Relaxed surfaces of YGe (Cmcm)

Miller indices refer to the conventional cell with roughly a = 4.3 Å, b = 10.7 Å, c = 4.0 Å. A slab's termination, or an adsorbate's site, needn't be the most stable one. Unless it was free, the lattice is the bulk crystal's, which may come from another functional.

A (111) slab (6 Ge and 6 Y atoms), relaxed in RPBE:
12
Lattice="5.843 0 0 1.603 5.6735 0 0 0 21.9075" pbc="T T F"
Ge 5.729 0.306 7.601
Y 1.266 3.016 7.898
Ge 4.215 2.309 8.301
Y 4.39 5.334 8.45
Ge 5.883 3.245 10.544
Y 5.627 0.274 10.665
Y 2.853 2.502 11.243
Ge 4.2 5.205 11.364
Y 5.693 3.116 13.458
Ge 4.265 0.468 13.606
Y 2.974 5.434 14.009
Ge 2.751 2.47 14.306

A (111) slab with O added as an adsorbate (12 Ge, 1 O and 12 Y atoms), relaxed in RPBE with the first 12 atoms held:
25
Lattice="-4.24 5.6735 0 -7.446 -5.6735 0 0 0 21.9075" pbc="T T F"
Ge -7.56 -5.368 6.351
Ge -5.957 0.306 6.351
Y -6.18 -2.657 6.648
Y -4.577 3.016 6.648
Ge -9.074 -3.365 7.051
Ge -7.471 2.309 7.051
Y -8.899 -0.34 7.2
Y -3.056 -0.34 7.2
Ge -7.406 -2.428 9.294
Ge -5.803 3.245 9.294
Y -6.059 0.274 9.415
Y -0.216 0.274 9.415
Y -4.609 -3.184 9.929
Y -2.999 2.492 9.996
Ge -9.074 -0.479 10.153
Ge -3.253 -0.488 10.152
Y -7.643 -2.595 12.172
Ge -7.485 0.367 12.219
Ge -1.602 0.474 12.166
Y -6.105 3.093 12.319
Y -10.413 -0.396 12.777
Y -4.453 -0.366 12.872
Ge -4.908 -3.383 12.957
Ge -3.129 2.395 13.079
O -3.528 -2.116 13.702

A (111) slab with O added as an adsorbate (12 Ge, 1 O and 12 Y atoms), relaxed in RPBE with the first 12 atoms held:
25
Lattice="-4.24 5.6735 0 -7.446 -5.6735 0 0 0 21.9075" pbc="T T F"
Ge -7.56 -5.368 6.351
Ge -5.957 0.306 6.351
Y -6.18 -2.657 6.648
Y -4.577 3.016 6.648
Ge -9.074 -3.365 7.051
Ge -7.471 2.309 7.051
Y -8.899 -0.34 7.2
Y -3.056 -0.34 7.2
Ge -7.406 -2.428 9.294
Ge -5.803 3.245 9.294
Y -6.059 0.274 9.415
Y -0.216 0.274 9.415
Y -4.596 -3.187 9.928
Y -2.994 2.499 9.965
Ge -9.051 -0.502 10.139
Ge -3.256 -0.498 10.2
Ge -1.591 0.524 12.04
Y -7.667 -2.565 12.199
Ge -7.538 0.397 12.236
Y -6.072 3.077 12.399
Ge -5.082 -3.486 12.811
Y -10.466 -0.431 12.752
Y -4.357 -0.477 13.069
Ge -3.079 2.355 13.076
O -3 -1.744 13.89
